Relaxed structures: P-6m2 TaN(11-20) on Fd-3m C(111)

3 cells of TaN(11-20) on 8 of C(111), with [1-100] along [10-1]; the film is strained by +0.9% and −0.8% in the plane and +0.2% along its normal. The learned potential PET-MAD placed the film on the substrate, for up to three pairs of terminations. DFT then relaxed up to 6 Å on each side of the interface, with the rest of the substrate held and the rest of the film rigid, and the same atoms of each slab alone.

The slab of Fd-3m C(111) alone (112 C and 8 H atoms), relaxed in r2SCAN+rVV10:
120
Lattice="5.0329 0 0 0 8.7173 0 0 0 28" pbc="T T F"
H 1.26 0.726 7.022
H 3.776 0.726 7.022
H 0.002 2.905 7.022
H 2.518 2.905 7.022
H 1.26 5.085 7.022
H 3.776 5.085 7.022
H 0.002 7.264 7.022
H 2.518 7.264 7.022
C 1.259 0.726 8.122
C 3.775 0.726 8.122
C 0 2.905 8.122
C 2.517 2.905 8.122
C 1.259 5.085 8.122
C 3.775 5.085 8.122
C 0 7.264 8.122
C 2.517 7.264 8.122
C 0.001 1.452 8.606
C 2.517 1.452 8.606
C 1.259 3.631 8.606
C 3.775 3.631 8.606
C 0.001 5.811 8.606
C 2.517 5.811 8.606
C 1.259 7.99 8.606
C 3.775 7.99 8.606
C 0 1.452 10.148
C 2.517 1.452 10.148
C 1.258 3.632 10.148
C 3.775 3.632 10.148
C 0 5.811 10.148
C 2.517 5.811 10.148
C 1.258 7.99 10.148
C 3.775 7.99 10.148
C 0 0 10.66
C 2.517 0 10.66
C 1.259 2.179 10.66
C 3.775 2.179 10.66
C 0 4.358 10.66
C 2.517 4.358 10.66
C 1.259 6.537 10.66
C 3.775 6.537 10.66
C 0 0 12.198
C 2.517 0 12.198
C 1.258 2.179 12.198
C 3.775 2.179 12.198
C 0 4.359 12.198
C 2.517 4.359 12.198
C 1.258 6.538 12.198
C 3.775 6.538 12.198
C 1.258 0.726 12.712
C 3.775 0.726 12.712
C 0 2.906 12.712
C 2.517 2.906 12.712
C 1.258 5.085 12.712
C 3.775 5.085 12.712
C 0 7.264 12.712
C 2.517 7.264 12.712
C 1.258 0.726 14.253
C 3.775 0.726 14.253
C 0 2.906 14.253
C 2.517 2.906 14.253
C 1.258 5.085 14.253
C 3.775 5.085 14.253
C 0 7.264 14.253
C 2.517 7.264 14.253
C 0 1.453 14.766
C 2.517 1.453 14.766
C 1.258 3.632 14.766
C 3.775 3.632 14.766
C 0 5.811 14.766
C 2.517 5.811 14.766
C 1.258 7.991 14.766
C 3.775 7.991 14.766
C 0 1.453 16.307
C 2.517 1.453 16.307
C 1.258 3.632 16.307
C 3.775 3.632 16.307
C 0 5.811 16.307
C 2.517 5.811 16.307
C 1.258 7.991 16.307
C 3.775 7.991 16.307
C 0 0 16.821
C 2.517 0 16.821
C 1.258 2.179 16.821
C 3.775 2.179 16.821
C 0 4.359 16.821
C 2.517 4.359 16.821
C 1.258 6.538 16.821
C 3.775 6.538 16.821
C 2.518 0.003 18.378
C 1.26 2.175 18.377
C 3.776 2.175 18.378
C 0.001 4.353 18.378
C 2.518 4.355 18.379
C 1.261 6.537 18.378
C 3.775 6.537 18.379
C 0.002 8.716 18.377
C 1.259 0.724 18.864
C 3.778 0.723 18.865
C 0.001 2.899 18.861
C 2.518 2.901 18.861
C 1.259 5.082 18.858
C 3.777 5.082 18.86
C 0.002 7.262 18.86
C 2.518 7.267 18.86
C 1.258 0.716 20.548
C 5.032 2.897 20.547
C 1.26 5.074 20.544
C 0 7.256 20.546
C 3.775 0.718 20.556
C 2.518 2.896 20.552
C 3.778 5.077 20.551
C 2.519 7.253 20.552
C 0 1.444 20.816
C 2.515 1.442 20.82
C 1.259 3.621 20.814
C 3.775 3.623 20.818
C 0.003 5.802 20.814
C 2.518 5.799 20.817
C 1.26 7.979 20.814
C 3.775 7.981 20.819

The strained slab of P-6m2 TaN(11-20) alone (24 N and 24 Ta atoms), relaxed in r2SCAN+rVV10:
48
Lattice="5.0329 0 0 0 8.7173 0 0 0 24" pbc="T T F"
N 0.566 1.404 7.015
Ta 2.011 2.857 6.95
N 0.566 4.309 7.015
Ta 2.011 5.762 6.95
N 0.566 7.215 7.015
Ta 2.011 8.668 6.95
N 2.97 1.403 8.307
Ta 4.64 2.856 8.303
N 2.97 4.309 8.307
Ta 4.64 5.762 8.303
N 2.97 7.215 8.307
Ta 4.64 8.668 8.303
N 0.426 1.403 9.807
Ta 2.116 2.857 9.8
N 0.426 4.309 9.807
Ta 2.116 5.762 9.8
N 0.426 7.215 9.807
Ta 2.116 8.668 9.8
N 2.951 1.404 11.269
Ta 4.627 2.856 11.259
N 2.951 4.309 11.269
Ta 4.627 5.762 11.259
N 2.951 7.215 11.269
Ta 4.627 8.668 11.259
N 0.44 1.402 12.733
Ta 2.108 2.857 12.739
N 0.44 4.308 12.733
Ta 2.108 5.763 12.739
N 0.44 7.214 12.733
Ta 2.108 8.669 12.739
N 2.945 1.402 14.174
Ta 4.624 2.856 14.193
N 2.945 4.308 14.174
Ta 4.624 5.762 14.193
N 2.945 7.214 14.174
Ta 4.624 8.667 14.193
N 0.433 1.402 15.688
Ta 2.119 2.858 15.708
N 0.433 4.308 15.688
Ta 2.119 5.764 15.708
N 0.433 7.214 15.688
Ta 2.119 8.67 15.708
N 3.036 1.404 16.992
Ta 4.503 2.858 17.034
N 3.036 4.31 16.992
Ta 4.503 5.764 17.034
N 3.036 7.215 16.992
Ta 4.503 8.67 17.034
